Relaxed surfaces of Sc6Al2N (Fm-3m)

Miller indices refer to the conventional cell with roughly a = 8.9 Å. A slab's termination, or an adsorbate's site, needn't be the most stable one. Unless it was free, the lattice is the bulk crystal's, which may come from another functional.

A (111) slab (4 Al, 2 N and 12 Sc atoms), relaxed in RPBE:
18
Lattice="6.3391 0 0 -3.1695 5.4898 0 0 0 22.6637" pbc="T T F"
Sc 0 1.782 7.423
Sc -1.627 4.599 7.423
Sc 1.627 4.599 7.423
Al 3.17 1.83 7.578
N 0 0 8.762
Sc 1.552 0.896 10.009
Sc 4.787 0.896 10.009
Al 0 3.66 9.99
Sc 3.17 3.697 10.009
Al 0 0 12.674
Sc -1.552 2.764 12.655
Sc 1.552 2.764 12.655
Sc 0 5.452 12.655
N 0 3.66 13.902
Al 3.17 1.83 15.086
Sc 0 1.878 15.241
Sc -1.543 4.551 15.241
Sc 1.543 4.551 15.241

A (111) slab with H added as an adsorbate (4 Al, 1 H, 2 N and 12 Sc atoms), relaxed in RPBE with the first 9 atoms held:
19
Lattice="6.3391 0 0 -3.1695 5.4898 0 0 0 22.6637" pbc="T T F"
Sc 0 1.782 6.173
Sc -1.627 4.599 6.173
Sc 1.627 4.599 6.173
Al 3.17 1.83 6.328
N 0 0 7.512
Al 0 3.66 8.74
Sc 1.552 0.896 8.759
Sc 4.787 0.896 8.759
Sc 3.17 3.697 8.759
Al 0 0 11.404
Sc -1.551 2.765 11.413
Sc 1.55 2.765 11.413
Sc 0 5.45 11.413
N 0 3.66 12.666
Al 3.17 1.83 13.824
Sc 0 1.865 13.987
Sc -1.554 4.557 13.987
Sc 1.554 4.557 13.987
H 0 0 14.947

A (111) slab with H added as an adsorbate (4 Al, 1 H, 2 N and 12 Sc atoms), relaxed in RPBE with the first 9 atoms held:
19
Lattice="6.3391 0 0 -3.1695 5.4898 0 0 0 22.6637" pbc="T T F"
Sc 0 1.782 6.173
Sc -1.627 4.599 6.173
Sc 1.627 4.599 6.173
Al 3.17 1.83 6.328
N 0 0 7.512
Al 0 3.66 8.74
Sc 1.552 0.896 8.759
Sc 4.787 0.896 8.759
Sc 3.17 3.697 8.759
Al 0 0 11.441
Sc -1.557 2.762 11.416
Sc 1.556 2.762 11.415
Sc 0 5.457 11.417
N 0 3.66 12.64
Al 3.17 1.83 13.83
Sc 0.001 1.888 14.003
Sc -1.533 4.545 14.006
Sc 1.534 4.545 14.004
H 0.002 3.657 15.199

A (111) slab with OH added as an adsorbate (4 Al, 1 H, 2 N, 1 O and 12 Sc atoms), relaxed in RPBE with the first 9 atoms held:
20
Lattice="6.3391 0 0 -3.1695 5.4898 0 0 0 22.6637" pbc="T T F"
Sc 0 1.782 6.173
Sc -1.627 4.599 6.173
Sc 1.627 4.599 6.173
Al 3.17 1.83 6.328
N 0 0 7.512
Al 0 3.66 8.74
Sc 1.552 0.896 8.759
Sc 4.787 0.896 8.759
Sc 3.17 3.697 8.759
Sc -1.552 2.762 11.414
Sc 1.555 2.762 11.414
Sc 0.001 5.452 11.414
Al 3.17 5.488 11.401
N 0.002 3.659 12.67
Al 3.168 1.83 13.785
Sc 0 1.879 14.005
Sc -1.539 4.547 14.005
Sc 1.542 4.549 14.005
O -3.168 5.488 15.163
H 0.001 0.002 16.138

A (111) slab with OH added as an adsorbate (4 Al, 1 H, 2 N, 1 O and 12 Sc atoms), relaxed in RPBE with the first 9 atoms held:
20
Lattice="6.3391 0 0 -3.1695 5.4898 0 0 0 22.6637" pbc="T T F"
Sc 0 1.782 6.173
Sc -1.627 4.599 6.173
Sc 1.627 4.599 6.173
Al 3.17 1.83 6.328
N 0 0 7.512
Al 0 3.66 8.74
Sc 1.552 0.896 8.759
Sc 4.787 0.896 8.759
Sc 3.17 3.697 8.759
Al -0.001 0 11.438
Sc -1.555 2.763 11.424
Sc 1.554 2.763 11.424
Sc 0 5.456 11.426
N 0 3.66 12.655
Al 3.17 1.83 13.784
Sc 0 1.871 14.026
Sc -1.546 4.552 14.03
Sc 1.548 4.552 14.028
O 0.002 3.656 15.355
H 0 3.656 16.326

A (111) slab with N added as an adsorbate (4 Al, 3 N and 12 Sc atoms), relaxed in RPBE with the first 9 atoms held:
19
Lattice="6.3391 0 0 -3.1695 5.4898 0 0 0 22.6637" pbc="T T F"
Sc 0 1.782 6.173
Sc -1.627 4.599 6.173
Sc 1.627 4.599 6.173
Al 3.17 1.83 6.328
N 0 0 7.512
Al 0 3.66 8.74
Sc 1.552 0.896 8.759
Sc 4.787 0.896 8.759
Sc 3.17 3.697 8.759
Al 0 0 11.34
Sc -1.556 2.761 11.454
Sc 1.556 2.761 11.454
Sc 0 5.457 11.454
N 0 3.66 12.681
Al 3.169 1.83 13.785
Sc 0 1.802 14.075
Sc -1.61 4.589 14.075
Sc 1.609 4.589 14.075
N 0 0 14.875

A (111) slab (4 Al, 2 N and 12 Sc atoms, net moment 5.7 μB), relaxed in r2SCAN:
18
Lattice="6.2697 0 0 -3.1349 5.4297 0 0 0 22.5788" pbc="T T F"
Sc 0 1.774 7.452
Al 3.135 1.81 7.536
Sc -1.598 4.543 7.452
Sc 1.598 4.543 7.452
N 0 0 8.721
Sc 1.545 0.892 9.976
Sc 4.725 0.892 9.976
Al 0 3.62 9.972
Sc 3.135 3.646 9.976
Al 0 0 12.607
Sc -1.545 2.728 12.603
Sc 1.545 2.728 12.603
Sc 0 5.404 12.603
N 0 3.62 13.858
Al 3.135 1.81 15.043
Sc 0 1.846 15.127
Sc -1.537 4.507 15.127
Sc 1.537 4.507 15.127

A (111) slab with Al4Sc12 beyond the crystal's formula (12 Al, 4 N and 36 Sc atoms, net moment 11.9 μB), relaxed in r2SCAN:
52
Lattice="6.2697 0 0 0 10.8595 0 0 0 27.698" pbc="T T F"
Sc 1.603 4.549 7.442
Sc 4.666 4.549 7.442
Sc 0 1.844 7.452
Sc 3.135 7.205 7.468
Sc 1.583 9.939 7.459
Sc 4.687 9.939 7.459
Al 3.135 1.817 7.558
Al 0 7.227 7.558
N 3.135 5.419 8.746
Sc 1.547 0.891 9.976
Sc 4.723 0.891 9.976
Al 0 3.631 9.976
Sc 3.135 3.63 9.973
Sc 1.59 6.318 9.983
Sc 4.679 6.318 9.983
Al 3.135 9.033 9.971
Sc 0 9.071 9.982
Al 0 0.002 12.584
Sc 1.536 2.723 12.597
Sc 4.734 2.723 12.597
Sc 0 5.395 12.603
Al 3.135 5.427 12.579
Sc 1.593 8.171 12.582
Sc 4.676 8.171 12.582
Sc 3.135 10.827 12.57
N 3.135 9.049 13.847
N 0 3.62 13.851
Sc 0 1.843 15.128
Al 3.135 1.808 15.114
Sc 1.541 4.498 15.116
Sc 4.728 4.498 15.116
Al 0 7.242 15.119
Sc 3.135 7.274 15.095
Sc 1.599 9.946 15.101
Sc 4.67 9.946 15.101
Sc 1.588 0.919 17.722
Sc 4.681 0.919 17.722
Al 0 3.636 17.727
Sc 3.135 3.599 17.716
Sc 1.545 6.352 17.715
Sc 4.725 6.352 17.715
Sc 0 9.039 17.725
Al 3.135 9.038 17.722
N 0 7.25 18.952
Al 3.135 5.442 20.14
Al 0 10.853 20.14
Sc 1.552 2.73 20.239
Sc 4.718 2.73 20.239
Sc 0 5.465 20.23
Sc 3.135 10.826 20.246
Sc 1.531 8.12 20.256
Sc 4.738 8.12 20.256

A (111) slab with NSc8 beyond the crystal's formula (6 Al, 4 N and 26 Sc atoms, net moment 0.3 μB), relaxed in r2SCAN:
36
Lattice="6.2697 0 0 0 10.8595 0 0 0 27.745" pbc="T T F"
Sc 0 10.854 9.543
Sc 1.547 2.786 10.002
Sc 4.723 2.786 10.002
Sc 0 5.401 10.019
Sc 1.616 8.123 10.048
Sc 4.654 8.123 10.048
Al 3.135 5.44 10.148
Sc 3.135 10.82 10.057
N 0 3.651 11.32
N 3.135 9.016 11.376
Sc 0 1.841 12.504
Al 3.135 1.808 12.555
Sc 1.542 4.513 12.557
Sc 4.728 4.513 12.556
Al 0 7.24 12.583
Sc 3.135 7.246 12.591
Sc 1.586 9.928 12.559
Sc 4.683 9.928 12.559
Sc 1.586 0.932 15.186
Sc 4.684 0.932 15.186
Al 0 3.619 15.162
Sc 3.135 3.613 15.154
Sc 1.542 6.346 15.189
Sc 4.728 6.346 15.188
Sc 0 9.019 15.241
Al 3.135 9.051 15.19
N 3.135 1.843 16.369
N 0 7.208 16.425
Al 3.135 5.42 17.597
Sc 3.135 0.04 17.688
Sc 1.616 2.736 17.697
Sc 4.654 2.736 17.697
Sc 0 5.459 17.726
Sc 1.547 8.074 17.743
Sc 4.723 8.074 17.743
Sc 0 0.005 18.202

A (111) slab with Al2Sc14 beyond the crystal's formula (10 Al, 4 N and 38 Sc atoms, net moment 3.2 μB), relaxed in r2SCAN:
52
Lattice="6.2697 0 0 0 10.8595 0 0 0 32.7702" pbc="T T F"
Sc 3.134 1.806 9.615
Sc 1.533 4.582 9.95
Sc 4.737 4.582 9.95
Sc 0 1.827 9.971
Sc 3.135 7.26 9.969
Sc 1.557 9.869 9.976
Sc 4.711 9.87 9.976
Al 0 7.25 10.131
Sc 1.614 0.916 12.514
Sc 4.656 0.916 12.515
Al 0 3.629 12.519
Sc 3.135 3.556 12.469
Al 3.135 9.037 12.53
Sc 1.543 6.353 12.577
Sc 4.726 6.352 12.577
Sc 0 9.023 12.6
N 3.135 1.817 13.814
N 0 7.232 13.857
Al 0 0.008 15.098
Sc 3.135 0.038 15.065
Sc 1.596 2.708 15.056
Sc 4.673 2.709 15.056
Al 3.135 5.423 15.121
Sc 0 5.459 15.1
Sc 1.544 8.124 15.092
Sc 4.726 8.124 15.092
Al 3.135 1.816 17.649
Sc 0 1.781 17.67
Sc 1.597 4.531 17.714
Sc 4.674 4.531 17.714
Al 0 7.232 17.672
Sc 3.135 7.201 17.706
Sc 1.544 9.975 17.678
Sc 4.726 9.975 17.678
N 0 0.008 18.913
N 3.135 5.423 18.956
Sc 1.543 0.887 20.193
Sc 4.727 0.887 20.194
Sc 0 9.076 20.17
Al 3.135 9.062 20.241
Al 0 3.611 20.252
Sc 3.135 3.684 20.301
Sc 1.614 6.324 20.256
Sc 4.656 6.324 20.257
Al 0 10.849 22.64
Sc 1.533 2.658 22.82
Sc 4.737 2.658 22.821
Sc 0 5.412 22.799
Sc 1.559 8.229 22.794
Sc 4.713 8.23 22.795
Sc 3.135 10.839 22.801
Sc 3.135 5.434 23.155

A (111) slab with Al4Sc12 beyond the crystal's formula (6 Al, 1 N and 18 Sc atoms, net moment 6.7 μB), relaxed in r2SCAN:
25
Lattice="6.2697 0 0 -3.1349 5.4297 0 0 0 27.698" pbc="T T F"
Sc 0 1.825 7.459
Sc -1.555 4.517 7.459
Sc 1.555 4.517 7.459
Al 3.135 1.81 7.552
Sc 1.562 0.902 9.98
Sc 4.708 0.902 9.98
Al 0 3.62 9.973
Sc 3.135 3.626 9.98
Al 0 0 12.583
Sc -1.536 2.733 12.58
Sc 1.536 2.733 12.58
Sc 0 5.394 12.58
N 0 3.62 13.849
Sc 0 1.846 15.118
Al 3.135 1.81 15.115
Sc -1.536 4.507 15.118
Sc 1.536 4.507 15.118
Sc 1.573 0.908 17.718
Sc 4.697 0.908 17.718
Al 0 3.62 17.725
Sc 3.135 3.614 17.718
Al 0 0 20.146
Sc -1.555 2.722 20.239
Sc 1.555 2.722 20.239
Sc 0 5.415 20.239

A (111) slab with Sc16 beyond the crystal's formula (8 Al, 4 N and 40 Sc atoms, net moment 1.4 μB), relaxed in r2SCAN:
52
Lattice="6.2697 0 0 0 10.8595 0 0 0 32.7702" pbc="T T F"
Sc 3.136 1.807 9.667
Sc 0 7.237 9.666
Sc 3.135 7.252 9.95
Sc 0 1.822 9.951
Sc 1.553 4.514 9.952
Sc 4.715 4.516 9.951
Sc 1.581 9.945 9.951
Sc 4.688 9.944 9.951
Sc 1.61 0.928 12.547
Sc 4.662 0.929 12.547
Al 0 3.618 12.532
Sc 3.135 3.572 12.546
Sc 1.526 6.358 12.546
Sc 4.744 6.358 12.547
Sc 0 9.002 12.546
Al 3.135 9.049 12.531
N 3.136 1.81 13.838
N 0 7.24 13.838
Al 0.001 0 15.108
Sc 3.136 0.03 15.079
Sc 1.593 2.7 15.079
Sc 4.677 2.701 15.079
Al 3.135 5.43 15.107
Sc 0.001 5.46 15.079
Sc 1.543 8.131 15.077
Sc 4.729 8.13 15.079
Al 3.135 1.809 17.663
Sc 6.269 1.78 17.692
Sc 1.593 4.538 17.692
Sc 4.677 4.54 17.692
Al -0.001 7.239 17.662
Sc 3.134 7.21 17.691
Sc 1.541 9.969 17.692
Sc 4.727 9.968 17.693
N 0 0 18.933
N 3.134 5.43 18.932
Sc 1.526 0.881 20.224
Sc 4.744 0.882 20.224
Al 0 3.621 20.238
Sc 3.135 3.668 20.224
Sc 1.608 6.311 20.223
Sc 4.66 6.312 20.223
Sc 0 9.097 20.224
Al 3.135 9.051 20.239
Sc 1.554 2.724 22.819
Sc 4.717 2.726 22.819
Sc 0 5.418 22.82
Sc 1.582 8.155 22.819
Sc 4.689 8.154 22.82
Sc 3.135 10.847 22.82
Sc 0 0.003 23.104
Sc 3.134 5.432 23.103
